Relaxed structures from a DFT study of a vacancy of O in free-standing monolayer BiOCl

They can include metastable forms and reference structures, such as a clean host or a free molecule. Learned potentials proposed many of the starting structures, and made any amorphous part.

A slab (Bi50Cl50O49, charge +2), relaxed in HSE06:
149
Lattice="19.2772 0 0 0 19.2772 0 0 0 21" pbc="T T F"
Cl 3.78 0.083 7.81
Cl 15.496 0.081 7.81
Cl 3.776 3.768 7.805
Cl 15.499 3.767 7.803
Cl -0.001 0.037 7.92
Cl 7.718 0.007 7.864
Cl 11.558 0.005 7.864
Cl 19.275 3.81 7.915
Cl 7.716 3.855 7.864
Cl 11.56 3.856 7.863
Cl 0.001 7.686 7.878
Cl 3.827 7.682 7.869
Cl 7.694 7.696 7.873
Cl 11.581 7.698 7.873
Cl 15.449 7.687 7.869
Cl 0.002 11.566 7.855
Cl 3.866 11.566 7.856
Cl 7.702 11.567 7.867
Cl 11.573 11.567 7.866
Cl 15.412 11.567 7.856
Cl 0.001 15.442 7.881
Cl 3.832 15.449 7.871
Cl 7.697 15.439 7.875
Cl 11.579 15.438 7.875
Cl 15.445 15.445 7.87
Bi 2.152 1.934 9.084
Bi 17.125 1.935 9.081
Bi 5.887 1.925 9.241
Bi 13.391 1.926 9.241
Bi 9.639 5.776 9.249
Bi 1.942 9.64 9.213
Bi 5.792 9.644 9.225
Bi 9.639 9.631 9.244
Bi 13.486 9.643 9.225
Bi 17.333 9.638 9.212
Bi 1.941 13.498 9.213
Bi 5.792 13.487 9.226
Bi 9.639 13.497 9.245
Bi 13.486 13.488 9.225
Bi 17.335 13.499 9.213
Bi 9.639 1.923 9.262
Bi 1.911 5.776 9.257
Bi 5.802 5.793 9.26
Bi 13.476 5.792 9.259
Bi 17.371 5.772 9.257
Bi 5.799 17.337 9.261
Bi 13.479 17.338 9.261
Bi 1.909 17.366 9.259
Bi 9.639 17.35 9.252
Bi 17.37 17.369 9.259
O 3.883 1.928 10.438
O 15.393 1.927 10.437
O 5.791 0.009 10.5
O 13.486 0.008 10.499
O 1.857 0.067 10.503
O 17.42 0.067 10.501
O 7.723 1.929 10.52
O 11.555 1.929 10.52
O 1.857 3.785 10.5
O 5.789 3.848 10.5
O 13.488 3.848 10.498
O 17.417 3.785 10.497
O 9.639 3.866 10.518
O 3.823 5.751 10.501
O 7.703 5.788 10.507
O 11.575 5.789 10.506
O 15.455 5.752 10.499
O 1.92 7.718 10.502
O 5.767 7.695 10.5
O 9.639 7.711 10.514
O 13.51 7.696 10.5
O 17.358 7.719 10.501
O 3.86 9.63 10.494
O 7.704 9.632 10.501
O 11.573 9.632 10.5
O 15.418 9.631 10.493
O 0.001 9.651 10.482
O 1.938 11.567 10.483
O 5.784 11.566 10.487
O 9.638 11.566 10.501
O 13.494 11.566 10.487
O 17.34 11.567 10.484
O 0.001 13.482 10.482
O 3.861 13.502 10.495
O 7.705 13.5 10.502
O 11.572 13.5 10.501
O 15.417 13.502 10.494
O 1.921 15.415 10.504
O 5.768 15.437 10.502
O 9.639 15.421 10.515
O 13.509 15.437 10.501
O 17.357 15.413 10.504
O 7.703 17.345 10.509
O 11.574 17.344 10.509
O 3.824 17.382 10.502
O 15.453 17.381 10.501
O 9.639 19.268 10.518
O 0 5.812 10.562
O 0 17.319 10.564
Bi 3.84 0.02 11.744
Bi 15.439 0.022 11.743
Bi 3.847 3.837 11.744
Bi 15.439 3.837 11.742
Bi 3.868 7.73 11.741
Bi 15.411 7.727 11.741
Bi -0.002 11.567 11.74
Bi 3.865 15.403 11.742
Bi 15.413 15.405 11.741
Bi 7.711 3.866 11.788
Bi 11.57 3.866 11.788
Bi 7.718 7.717 11.776
Bi 11.561 7.717 11.776
Bi -0.001 7.816 11.761
Bi 3.851 11.567 11.752
Bi 7.707 11.565 11.757
Bi 11.571 11.564 11.757
Bi 15.425 11.566 11.751
Bi -0.001 15.319 11.761
Bi 7.717 15.411 11.777
Bi 11.562 15.412 11.777
Bi 7.708 19.259 11.79
Bi 11.571 19.26 11.79
Bi 0.007 4.082 11.915
Bi 0.002 19.05 11.919
Cl 1.884 1.926 13.085
Cl 5.758 1.931 13.123
Cl 9.638 1.933 13.147
Cl 13.517 1.93 13.121
Cl 17.388 1.926 13.081
Cl 5.754 5.757 13.131
Cl 9.638 5.796 13.145
Cl 13.521 5.76 13.13
Cl 1.925 9.643 13.138
Cl 5.767 9.623 13.128
Cl 9.637 9.632 13.135
Cl 13.51 9.625 13.127
Cl 17.354 9.644 13.138
Cl 1.927 13.487 13.139
Cl 5.769 13.509 13.129
Cl 9.638 13.503 13.135
Cl 13.508 13.508 13.128
Cl 17.352 13.486 13.139
Cl 9.638 17.343 13.146
Cl 5.76 17.379 13.133
Cl 13.517 17.376 13.132
Cl 1.838 5.704 13.196
Cl 17.431 5.708 13.191
Cl 1.843 17.423 13.197
Cl 17.432 17.421 13.195

A slab (Bi50Cl50O49, charge +1, net moment 1 μB), relaxed in HSE06:
149
Lattice="19.2772 0 0 0 19.2772 0 0 0 21" pbc="T T F"
Cl 7.71 0.004 7.848
Cl 11.567 0.003 7.848
Cl 3.78 0.061 7.841
Cl 15.496 0.058 7.841
Cl 3.777 3.793 7.841
Cl 15.499 3.79 7.839
Cl 7.709 3.853 7.848
Cl 11.567 3.852 7.848
Cl 0 -0.002 7.876
Cl 19.274 3.85 7.876
Cl -0.001 7.71 7.865
Cl 3.842 7.704 7.857
Cl 7.7 7.703 7.858
Cl 11.576 7.704 7.858
Cl 15.432 7.707 7.857
Cl 0.001 11.565 7.859
Cl 3.858 11.565 7.856
Cl 7.704 11.565 7.855
Cl 11.571 11.565 7.855
Cl 15.418 11.566 7.856
Cl 0.001 15.419 7.865
Cl 3.845 15.425 7.857
Cl 7.701 15.427 7.858
Cl 11.575 15.427 7.858
Cl 15.431 15.424 7.857
Bi 2.029 1.93 9.186
Bi 5.832 1.927 9.238
Bi 9.639 1.927 9.244
Bi 13.446 1.928 9.238
Bi 17.248 1.933 9.184
Bi 1.924 5.781 9.247
Bi 9.64 5.778 9.242
Bi 17.359 5.779 9.248
Bi 1.933 9.638 9.232
Bi 5.789 9.645 9.234
Bi 9.64 9.636 9.243
Bi 13.491 9.644 9.233
Bi 17.344 9.637 9.232
Bi 1.934 13.498 9.231
Bi 5.788 13.49 9.234
Bi 9.639 13.497 9.243
Bi 13.491 13.49 9.233
Bi 17.345 13.499 9.231
Bi 13.486 17.341 9.25
Bi 1.921 17.357 9.246
Bi 9.639 17.354 9.242
Bi 17.356 17.359 9.246
Bi 5.795 5.793 9.251
Bi 13.486 5.793 9.251
Bi 5.792 17.341 9.251
O 1.915 0.013 10.5
O 5.787 0.006 10.494
O 13.49 0.006 10.494
O 17.363 0.012 10.5
O 3.858 1.928 10.47
O 7.716 1.928 10.501
O 11.561 1.928 10.501
O 15.419 1.927 10.469
O 1.913 3.842 10.501
O 5.786 3.849 10.495
O 13.491 3.849 10.494
O 17.363 3.841 10.499
O 9.639 3.86 10.501
O 0 5.786 10.531
O 3.847 5.775 10.5
O 7.705 5.786 10.498
O 11.573 5.786 10.498
O 15.43 5.776 10.5
O 1.922 7.714 10.505
O 5.777 7.704 10.5
O 9.639 7.71 10.504
O 13.501 7.705 10.499
O 17.356 7.714 10.505
O 0 9.644 10.498
O 3.858 9.632 10.501
O 7.709 9.636 10.499
O 11.569 9.636 10.499
O 15.419 9.633 10.501
O 1.933 11.566 10.498
O 5.782 11.566 10.495
O 9.638 11.566 10.499
O 13.495 11.566 10.495
O 17.345 11.567 10.498
O 0 13.489 10.498
O 3.859 13.5 10.501
O 7.709 13.496 10.499
O 11.568 13.496 10.499
O 15.419 13.5 10.501
O 1.922 15.419 10.505
O 5.777 15.428 10.499
O 9.639 15.423 10.503
O 13.5 15.427 10.499
O 17.356 15.418 10.505
O 0 17.346 10.53
O 7.705 17.346 10.498
O 11.572 17.346 10.498
O 3.849 17.357 10.5
O 15.429 17.357 10.499
O 9.638 19.273 10.5
Bi 3.866 7.722 11.748
Bi 15.414 7.72 11.749
Bi 3.865 15.413 11.748
Bi 15.414 15.414 11.747
Bi 3.848 0.007 11.753
Bi 15.428 0.008 11.752
Bi 3.854 3.85 11.753
Bi 7.71 3.86 11.767
Bi 11.571 3.86 11.767
Bi 15.429 3.85 11.753
Bi 0.005 3.959 11.816
Bi 7.718 7.715 11.765
Bi 11.562 7.715 11.765
Bi 0 7.762 11.762
Bi 0 11.568 11.755
Bi 3.851 11.567 11.757
Bi 7.709 11.567 11.756
Bi 11.57 11.567 11.756
Bi 15.427 11.567 11.756
Bi 0.001 15.374 11.76
Bi 7.716 15.418 11.765
Bi 11.562 15.418 11.765
Bi -0.002 19.177 11.814
Bi 7.707 19.271 11.767
Bi 11.57 19.271 11.767
Cl 1.924 1.926 13.124
Cl 5.785 1.928 13.134
Cl 9.638 1.929 13.14
Cl 13.492 1.926 13.134
Cl 17.35 1.924 13.123
Cl 5.777 5.771 13.142
Cl 9.638 5.787 13.143
Cl 13.498 5.772 13.142
Cl 5.775 9.628 13.141
Cl 9.638 9.632 13.144
Cl 13.501 9.629 13.141
Cl 5.776 13.503 13.141
Cl 9.638 13.499 13.144
Cl 13.499 13.502 13.141
Cl 9.638 17.345 13.143
Cl 5.781 17.359 13.142
Cl 13.496 17.36 13.141
Cl 1.862 5.704 13.161
Cl 17.408 5.706 13.158
Cl 1.923 9.636 13.151
Cl 17.354 9.637 13.151
Cl 1.924 13.495 13.151
Cl 17.353 13.494 13.151
Cl 1.868 17.424 13.158
Cl 17.41 17.424 13.159

A slab (Bi50Cl50O49), relaxed in HSE06:
149
Lattice="19.2772 0 0 0 19.2772 0 0 0 21" pbc="T T F"
Cl 7.716 0.017 7.827
Cl 11.558 0.003 7.845
Cl 19.237 -0.002 7.825
Cl 3.815 0.097 7.798
Cl 3.779 3.793 7.818
Cl 7.711 3.863 7.835
Cl 3.833 7.693 7.847
Cl 7.691 7.695 7.845
Cl 7.696 11.546 7.838
Cl 11.554 11.543 7.844
Cl -0.001 11.562 7.847
Cl 3.856 11.554 7.84
Cl 0.009 15.408 7.827
Cl 3.865 15.419 7.829
Cl 7.704 15.423 7.831
Cl 11.542 15.4 7.835
Cl 15.388 15.395 7.836
Cl 15.352 19.232 7.848
Cl 19.245 3.83 7.867
Cl 11.574 3.871 7.853
Cl 15.404 3.912 7.88
Cl 0.006 7.711 7.862
Cl 11.566 7.712 7.852
Cl 15.435 7.706 7.86
Cl 15.428 11.549 7.851
Bi 2.07 1.94 9.174
Bi 5.854 1.92 9.225
Bi 9.688 1.93 9.236
Bi 13.579 1.914 9.247
Bi 5.804 5.795 9.25
Bi 9.659 5.78 9.245
Bi 13.513 5.767 9.248
Bi 1.926 9.649 9.242
Bi 5.786 9.649 9.235
Bi 9.641 9.634 9.244
Bi 1.917 13.509 9.238
Bi 5.775 13.497 9.23
Bi 9.638 13.487 9.237
Bi 13.491 13.493 9.245
Bi 17.35 13.496 9.249
Bi 5.799 17.333 9.232
Bi 9.652 17.346 9.233
Bi 13.498 17.343 9.226
Bi 17.323 17.341 9.232
Bi 1.897 17.355 9.23
Bi 1.922 5.799 9.26
Bi 17.323 5.784 9.263
Bi 13.489 9.639 9.252
Bi 17.346 9.645 9.251
Bi 17.563 1.911 9.354
O 1.967 0.018 10.453
O 5.793 0.006 10.475
O 9.646 0.002 10.491
O 3.873 1.941 10.455
O 7.727 1.931 10.491
O 11.581 1.928 10.5
O 15.44 1.928 10.54
O 1.901 3.829 10.5
O 5.791 3.855 10.492
O 9.648 3.858 10.499
O 13.511 3.857 10.515
O 17.369 3.894 10.547
O 0.015 5.8 10.544
O 3.841 5.769 10.499
O 7.708 5.784 10.494
O 11.571 5.784 10.509
O 15.426 5.794 10.52
O 1.927 7.718 10.506
O 5.771 7.699 10.498
O 9.637 7.707 10.507
O 13.502 7.72 10.519
O 17.356 7.72 10.523
O 3.857 9.635 10.504
O 7.699 9.627 10.498
O 11.562 9.634 10.502
O 15.424 9.638 10.514
O 0.003 9.654 10.506
O 1.931 11.576 10.498
O 5.778 11.565 10.49
O 9.626 11.553 10.498
O 13.49 11.56 10.51
O 17.352 11.574 10.506
O 0.001 13.509 10.498
O 3.856 13.499 10.489
O 7.706 13.489 10.494
O 11.548 13.475 10.498
O 15.418 13.486 10.497
O 1.929 15.439 10.483
O 5.792 15.429 10.478
O 9.632 15.416 10.486
O 13.466 15.393 10.498
O 17.343 15.427 10.502
O 11.557 17.345 10.5
O 15.378 17.305 10.498
O 0.001 17.371 10.46
O 3.867 17.354 10.477
O 7.711 17.351 10.484
O 17.26 19.187 10.5
O 13.499 19.269 10.495
Bi 19.262 0.203 11.648
Bi 11.568 0 11.748
Bi 3.872 3.848 11.739
Bi 3.867 7.731 11.748
Bi 3.841 15.438 11.749
Bi 7.713 15.415 11.745
Bi 3.858 19.251 11.736
Bi 7.719 19.273 11.746
Bi 11.582 3.845 11.76
Bi 15.428 3.821 11.769
Bi 7.721 3.855 11.756
Bi 0.013 4 11.827
Bi 7.722 7.714 11.762
Bi 11.57 7.703 11.767
Bi 15.405 7.726 11.766
Bi 19.271 7.781 11.773
Bi 0.001 11.616 11.761
Bi 3.852 11.586 11.752
Bi 7.706 11.568 11.753
Bi 11.56 11.565 11.76
Bi 15.418 11.579 11.764
Bi 11.566 15.418 11.751
Bi 15.414 15.425 11.77
Bi 19.264 15.507 11.751
Bi 15.413 19.253 11.765
Cl 1.906 1.898 13.131
Cl 5.784 1.935 13.136
Cl 1.943 13.503 13.144
Cl 5.783 13.495 13.145
Cl 1.98 17.337 13.117
Cl 17.308 17.282 13.149
Cl 5.779 17.362 13.138
Cl 9.622 17.354 13.146
Cl 9.635 1.925 13.15
Cl 13.479 1.937 13.172
Cl 17.343 1.889 13.173
Cl 1.867 5.709 13.182
Cl 17.447 5.744 13.202
Cl 5.767 5.761 13.15
Cl 9.626 5.785 13.157
Cl 13.489 5.795 13.169
Cl 1.936 9.639 13.163
Cl 5.768 9.619 13.152
Cl 9.618 9.625 13.158
Cl 13.495 9.633 13.166
Cl 17.366 9.645 13.17
Cl 9.615 13.481 13.152
Cl 13.474 13.47 13.162
Cl 17.354 13.487 13.152
Cl 13.466 17.314 13.161

A slab (Bi50Cl50O49, charge -1, net moment 1 μB), relaxed in HSE06:
149
Lattice="19.2772 0 0 0 19.2772 0 0 0 21" pbc="T T F"
Cl 3.813 0.151 7.727
Cl 7.72 0.02 7.769
Cl 11.554 0.006 7.78
Cl 3.81 3.808 7.751
Cl 19.263 3.846 7.823
Cl 7.731 3.861 7.766
Cl 11.58 3.867 7.785
Cl 15.39 3.918 7.808
Cl 0.014 7.714 7.808
Cl 3.854 7.716 7.794
Cl 7.711 7.705 7.775
Cl 11.575 7.714 7.78
Cl 15.437 7.717 7.812
Cl 15.436 11.546 7.793
Cl 0.008 11.558 7.803
Cl 3.865 11.565 7.786
Cl 7.704 11.564 7.774
Cl 11.548 11.551 7.776
Cl 0.04 15.388 7.75
Cl 3.864 15.436 7.784
Cl 7.698 15.445 7.772
Cl 11.537 15.405 7.769
Cl 15.37 15.369 7.776
Cl 15.33 19.239 7.762
Cl 19.233 19.245 7.751
Bi 2.141 1.96 9.102
Bi 5.882 1.94 9.191
Bi 9.697 1.934 9.186
Bi 13.566 1.92 9.197
Bi 17.448 1.874 9.223
Bi 1.916 5.795 9.248
Bi 5.817 5.814 9.21
Bi 9.674 5.79 9.192
Bi 13.537 5.776 9.2
Bi 1.933 9.648 9.219
Bi 9.649 9.641 9.188
Bi 13.514 9.628 9.207
Bi 17.366 9.629 9.223
Bi 5.782 9.652 9.193
Bi 1.915 13.521 9.208
Bi 5.767 13.504 9.191
Bi 9.639 13.485 9.186
Bi 13.5 13.482 9.196
Bi 17.355 13.489 9.219
Bi 5.79 17.342 9.203
Bi 9.651 17.347 9.185
Bi 13.499 17.324 9.181
Bi 17.348 17.335 9.209
Bi 1.851 17.372 9.22
Bi 17.389 5.748 9.254
O 5.799 0.021 10.439
O 9.654 0.002 10.442
O 1.955 0.104 10.417
O 7.746 1.935 10.446
O 11.586 1.928 10.449
O 3.902 1.971 10.411
O 5.828 3.871 10.444
O 9.661 3.863 10.441
O 7.731 5.797 10.444
O 5.802 7.711 10.447
O 9.649 7.716 10.447
O 7.714 9.639 10.447
O 11.566 9.637 10.446
O 5.792 11.572 10.443
O 9.628 11.56 10.44
O 7.706 13.502 10.446
O 11.543 13.472 10.445
O 15.416 13.466 10.447
O 5.79 15.446 10.434
O 9.632 15.422 10.436
O 13.455 15.378 10.444
O 11.563 17.344 10.449
O 19.264 17.276 10.372
O 7.711 17.359 10.437
O 17.194 19.186 10.42
O 13.503 19.268 10.439
O 15.438 1.942 10.475
O 1.932 3.844 10.489
O 13.51 3.863 10.462
O 17.412 3.855 10.522
O 0.032 5.801 10.495
O 3.874 5.791 10.459
O 11.577 5.791 10.454
O 15.439 5.783 10.477
O 1.944 7.72 10.48
O 13.505 7.718 10.463
O 17.367 7.71 10.491
O 0.012 9.64 10.483
O 15.436 9.644 10.464
O 3.868 9.65 10.456
O 1.933 11.577 10.466
O 13.488 11.555 10.464
O 17.366 11.571 10.47
O 0.007 13.514 10.463
O 3.866 13.498 10.452
O 1.95 15.438 10.451
O 17.322 15.409 10.475
O 15.356 17.279 10.465
O 3.857 17.384 10.451
Bi 19.264 0.606 11.578
Bi 7.724 0.001 11.703
Bi 15.448 3.827 11.721
Bi 3.901 3.872 11.726
Bi 7.745 3.871 11.706
Bi 11.597 3.855 11.708
Bi 0.006 7.724 11.745
Bi 3.867 7.72 11.726
Bi 7.733 7.728 11.706
Bi 11.585 7.708 11.706
Bi 15.441 7.698 11.741
Bi 0.009 11.61 11.723
Bi 3.858 11.59 11.712
Bi 7.71 11.571 11.702
Bi 11.567 11.561 11.706
Bi 15.426 11.563 11.719
Bi 7.713 15.418 11.695
Bi 11.567 15.408 11.698
Bi 15.416 15.41 11.738
Bi 3.829 15.455 11.719
Bi 19.255 15.541 11.715
Bi 15.41 19.219 11.706
Bi 3.853 19.268 11.703
Bi 11.573 19.275 11.696
Bi 0.063 3.837 11.829
Cl 9.651 1.925 13.112
Cl 5.831 1.953 13.1
Cl 13.459 1.955 13.128
Cl 5.817 5.785 13.122
Cl 9.646 5.789 13.121
Cl 13.482 5.798 13.128
Cl 5.808 9.644 13.122
Cl 9.629 9.637 13.121
Cl 13.482 9.642 13.131
Cl 17.351 9.648 13.136
Cl 1.963 9.651 13.133
Cl 1.973 13.497 13.12
Cl 5.805 13.502 13.115
Cl 9.615 13.494 13.116
Cl 13.449 13.458 13.13
Cl 17.334 13.464 13.128
Cl 17.243 17.232 13.121
Cl 2.018 17.323 13.08
Cl 13.448 17.306 13.13
Cl 5.789 17.386 13.11
Cl 9.626 17.362 13.11
Cl 17.265 1.922 13.208
Cl 2.049 5.847 13.162
Cl 17.294 5.868 13.177
Cl 2.14 2.012 13.273

A slab (Bi50Cl50O49, charge -1, net moment 1 μB), relaxed in HSE06:
149
Lattice="19.2772 0 0 0 19.2772 0 0 0 21" pbc="T T F"
Cl 7.711 0.006 7.831
Cl 11.556 0.015 7.813
Cl 15.459 0.092 7.782
Cl 15.496 3.798 7.803
Cl 7.693 3.872 7.841
Cl 11.563 3.867 7.821
Cl 3.838 7.704 7.85
Cl 7.705 7.71 7.842
Cl 11.583 7.697 7.834
Cl 15.444 7.694 7.836
Cl 19.271 7.709 7.85
Cl 3.85 11.55 7.84
Cl 7.719 11.544 7.834
Cl 11.577 11.548 7.827
Cl 0.002 11.564 7.837
Cl 15.42 11.555 7.829
Cl 3.884 15.398 7.824
Cl 7.731 15.404 7.823
Cl 11.569 15.424 7.818
Cl 15.413 15.421 7.815
Cl 19.271 15.412 7.813
Cl 3.916 19.24 7.835
Cl 0.038 19.262 7.808
Cl 0.028 3.842 7.852
Cl 3.862 3.905 7.868
Bi 9.59 1.93 9.239
Bi 13.426 1.923 9.226
Bi 17.215 1.944 9.175
Bi 9.619 5.782 9.248
Bi 9.635 9.635 9.248
Bi 13.492 9.65 9.239
Bi 17.35 9.652 9.247
Bi 5.785 13.495 9.249
Bi 9.639 13.489 9.24
Bi 13.502 13.5 9.232
Bi 17.36 13.513 9.243
Bi 1.948 17.344 9.235
Bi 5.777 17.343 9.231
Bi 9.626 17.347 9.234
Bi 13.481 17.336 9.233
Bi 17.382 17.362 9.231
Bi 5.698 1.917 9.25
Bi 1.948 5.788 9.267
Bi 5.766 5.77 9.254
Bi 13.475 5.795 9.252
Bi 17.359 5.801 9.262
Bi 1.93 9.649 9.257
Bi 5.787 9.641 9.257
Bi 1.927 13.5 9.255
Bi 1.728 1.914 9.356
O 9.629 0.003 10.49
O 13.483 0.009 10.475
O 17.316 0.027 10.451
O 3.828 1.929 10.539
O 7.694 1.93 10.5
O 11.548 1.932 10.49
O 15.405 1.942 10.45
O 17.381 3.822 10.498
O 1.9 3.888 10.549
O 5.762 3.857 10.517
O 9.627 3.859 10.5
O 13.486 3.854 10.492
O 3.845 5.79 10.524
O 7.702 5.784 10.51
O 11.569 5.785 10.494
O 15.439 5.767 10.5
O 19.262 5.798 10.548
O 1.919 7.72 10.524
O 5.771 7.716 10.522
O 9.638 7.706 10.509
O 13.507 7.699 10.499
O 17.351 7.719 10.506
O 3.852 9.639 10.516
O 7.712 9.633 10.504
O 11.576 9.629 10.499
O 15.421 9.637 10.504
O 19.274 9.657 10.51
O 1.925 11.576 10.509
O 5.786 11.562 10.511
O 9.647 11.557 10.499
O 13.498 11.567 10.49
O 17.346 11.578 10.5
O -0.001 13.512 10.5
O 3.858 13.489 10.5
O 7.724 13.48 10.499
O 11.571 13.493 10.494
O 15.421 13.502 10.489
O 1.935 15.43 10.504
O 5.805 15.4 10.499
O 9.642 15.419 10.487
O 13.488 15.433 10.476
O 17.347 15.443 10.484
O 3.894 17.312 10.501
O 7.715 17.347 10.5
O 0 17.375 10.46
O 11.566 17.353 10.482
O 15.414 17.36 10.477
O 2.013 19.195 10.501
O 5.775 19.272 10.496
Bi 0.016 0.22 11.644
Bi 7.706 0.001 11.745
Bi 15.405 3.849 11.737
Bi 15.411 7.73 11.746
Bi 11.565 15.419 11.742
Bi 15.437 15.443 11.746
Bi 11.558 19.275 11.742
Bi 15.419 19.258 11.732
Bi 3.849 3.828 11.77
Bi 7.696 3.846 11.758
Bi 11.554 3.855 11.753
Bi 19.265 3.989 11.823
Bi 3.869 7.726 11.766
Bi 7.707 7.704 11.766
Bi 11.556 7.714 11.759
Bi 0.005 7.781 11.773
Bi 3.858 11.58 11.765
Bi 7.716 11.567 11.759
Bi 11.571 11.571 11.75
Bi 15.423 11.588 11.75
Bi 19.275 11.618 11.76
Bi 3.861 15.427 11.77
Bi 7.711 15.421 11.75
Bi 0.011 15.512 11.75
Bi 3.863 19.255 11.767
Cl 13.494 1.933 13.149
Cl 17.359 1.898 13.15
Cl 17.293 17.336 13.132
Cl 13.497 17.366 13.15
Cl 1.94 1.889 13.196
Cl 5.792 1.935 13.187
Cl 9.64 1.928 13.163
Cl 1.832 5.743 13.218
Cl 17.404 5.709 13.194
Cl 5.782 5.79 13.184
Cl 9.649 5.785 13.17
Cl 13.511 5.761 13.163
Cl 1.913 9.646 13.186
Cl 5.78 9.634 13.18
Cl 9.656 9.627 13.171
Cl 13.507 9.622 13.164
Cl 17.339 9.64 13.177
Cl 1.924 13.492 13.168
Cl 5.802 13.473 13.176
Cl 9.659 13.485 13.165
Cl 13.492 13.497 13.157
Cl 17.332 13.509 13.158
Cl 1.971 17.284 13.165
Cl 5.809 17.322 13.177
Cl 9.654 17.355 13.159

A slab (Bi50Cl50O49, charge -2), relaxed in HSE06:
149
Lattice="19.2772 0 0 0 19.2772 0 0 0 21" pbc="T T F"
Cl 0.612 4.183 7.446
Cl 4.095 4.078 7.938
Cl 7.783 3.921 8.024
Cl 15.48 7.686 8.043
Cl 0.033 7.792 8.036
Cl 3.884 7.801 8.007
Cl 7.757 7.758 8.03
Cl 7.724 11.548 8.042
Cl 3.86 11.58 8.039
Cl 11.506 15.342 8.042
Cl 19.252 15.341 8.041
Cl 3.886 15.365 8.027
Cl 7.733 15.382 8.034
Cl 4.006 19.173 7.953
Cl 19.243 19.158 7.955
Cl 7.761 19.256 8.022
Cl 11.585 3.891 8.061
Cl 15.384 3.918 8.099
Cl 11.595 7.722 8.052
Cl 11.57 11.516 8.053
Cl 15.431 11.535 8.057
Cl 19.25 11.581 8.053
Cl 15.331 15.338 8.054
Cl 15.256 19.13 8.088
Cl 11.521 19.254 8.058
Bi 1.717 2.279 9.049
Bi 5.775 1.925 9.41
Bi 5.829 5.806 9.424
Bi 2.009 5.935 9.391
Bi 5.747 17.375 9.419
Bi 1.873 17.454 9.446
Bi 13.61 1.85 9.506
Bi 9.674 1.926 9.47
Bi 13.525 5.716 9.463
Bi 9.672 5.776 9.474
Bi 17.314 5.8 9.471
Bi 9.645 9.628 9.483
Bi 13.485 9.624 9.492
Bi 1.949 9.724 9.465
Bi 5.81 9.677 9.477
Bi 17.353 9.665 9.462
Bi 5.769 13.522 9.476
Bi 9.618 13.477 9.486
Bi 13.46 13.473 9.504
Bi 17.332 13.507 9.498
Bi 1.911 13.57 9.477
Bi 9.612 17.336 9.476
Bi 13.432 17.299 9.478
Bi 17.224 17.308 9.532
Bi 18.067 1.935 9.578
O 1.909 0.035 10.619
O 5.792 0.002 10.649
O 1.953 3.914 10.566
O 9.631 0.009 10.723
O 7.704 1.942 10.694
O 11.581 1.919 10.745
O 3.954 1.976 10.665
O 5.821 3.905 10.661
O 9.655 3.854 10.718
O 13.518 3.868 10.742
O 0.067 5.844 10.699
O 7.751 5.809 10.728
O 11.579 5.784 10.736
O 15.48 5.776 10.706
O 3.896 5.851 10.673
O 9.658 7.721 10.744
O 13.528 7.701 10.749
O 17.374 7.705 10.706
O 1.956 7.794 10.717
O 5.804 7.763 10.735
O 7.721 9.644 10.735
O 11.584 9.617 10.739
O 15.438 9.621 10.741
O -0.001 9.681 10.716
O 3.874 9.678 10.725
O 1.926 11.6 10.74
O 5.788 11.577 10.742
O 17.343 11.574 10.739
O 3.857 13.505 10.72
O 7.708 13.475 10.743
O 15.394 13.466 10.747
O 19.26 13.521 10.739
O 1.923 15.442 10.724
O 5.795 15.42 10.714
O 9.614 15.391 10.725
O 3.859 17.356 10.672
O 7.716 17.351 10.726
O 19.271 17.354 10.678
O 13.439 19.207 10.737
O 17.47 3.884 10.75
O 9.631 11.534 10.755
O 13.488 11.533 10.757
O 11.523 13.432 10.756
O 13.392 15.333 10.763
O 17.301 15.42 10.779
O 15.247 17.212 10.76
O 11.504 17.32 10.773
O 15.292 1.85 10.887
O 17.151 18.88 10.965
Bi 3.729 0.099 11.847
Bi 7.654 0.009 11.948
Bi 19.141 0.146 11.866
Bi 3.886 3.831 11.853
Bi 15.469 3.721 11.964
Bi 11.602 3.826 11.987
Bi 7.722 3.855 11.952
Bi 0.067 4.108 12.006
Bi 7.735 7.711 11.989
Bi 11.584 7.678 11.994
Bi 15.415 7.703 11.966
Bi 0.032 7.82 11.956
Bi 3.916 7.756 11.956
Bi 11.549 11.542 12.008
Bi -0.001 11.638 11.994
Bi 3.86 11.62 11.983
Bi 7.71 11.575 12.001
Bi 15.418 11.558 11.999
Bi 7.674 15.44 11.979
Bi 11.519 15.393 12.01
Bi 3.83 15.501 11.97
Bi 19.269 15.526 11.993
Bi 11.518 19.262 11.986
Bi 15.366 15.389 12.05
Bi 15.344 19.201 12.055
Cl 1.955 1.966 13.301
Cl 9.616 1.945 13.397
Cl 17.308 1.893 13.427
Cl 5.796 1.989 13.375
Cl 17.559 5.717 13.443
Cl 1.889 5.757 13.389
Cl 5.791 5.807 13.382
Cl 9.65 5.793 13.419
Cl 13.532 5.791 13.408
Cl 5.772 9.64 13.429
Cl 9.645 9.613 13.438
Cl 13.536 9.589 13.431
Cl 17.381 9.615 13.412
Cl 1.918 9.653 13.418
Cl 9.61 13.44 13.444
Cl 17.34 13.428 13.424
Cl 1.921 13.5 13.408
Cl 5.782 13.488 13.421
Cl 1.998 17.272 13.388
Cl 5.799 17.346 13.372
Cl 9.588 17.356 13.421
Cl 13.417 2.001 13.499
Cl 13.452 13.41 13.457
Cl 13.376 17.232 13.476
Cl 17.224 17.101 13.554
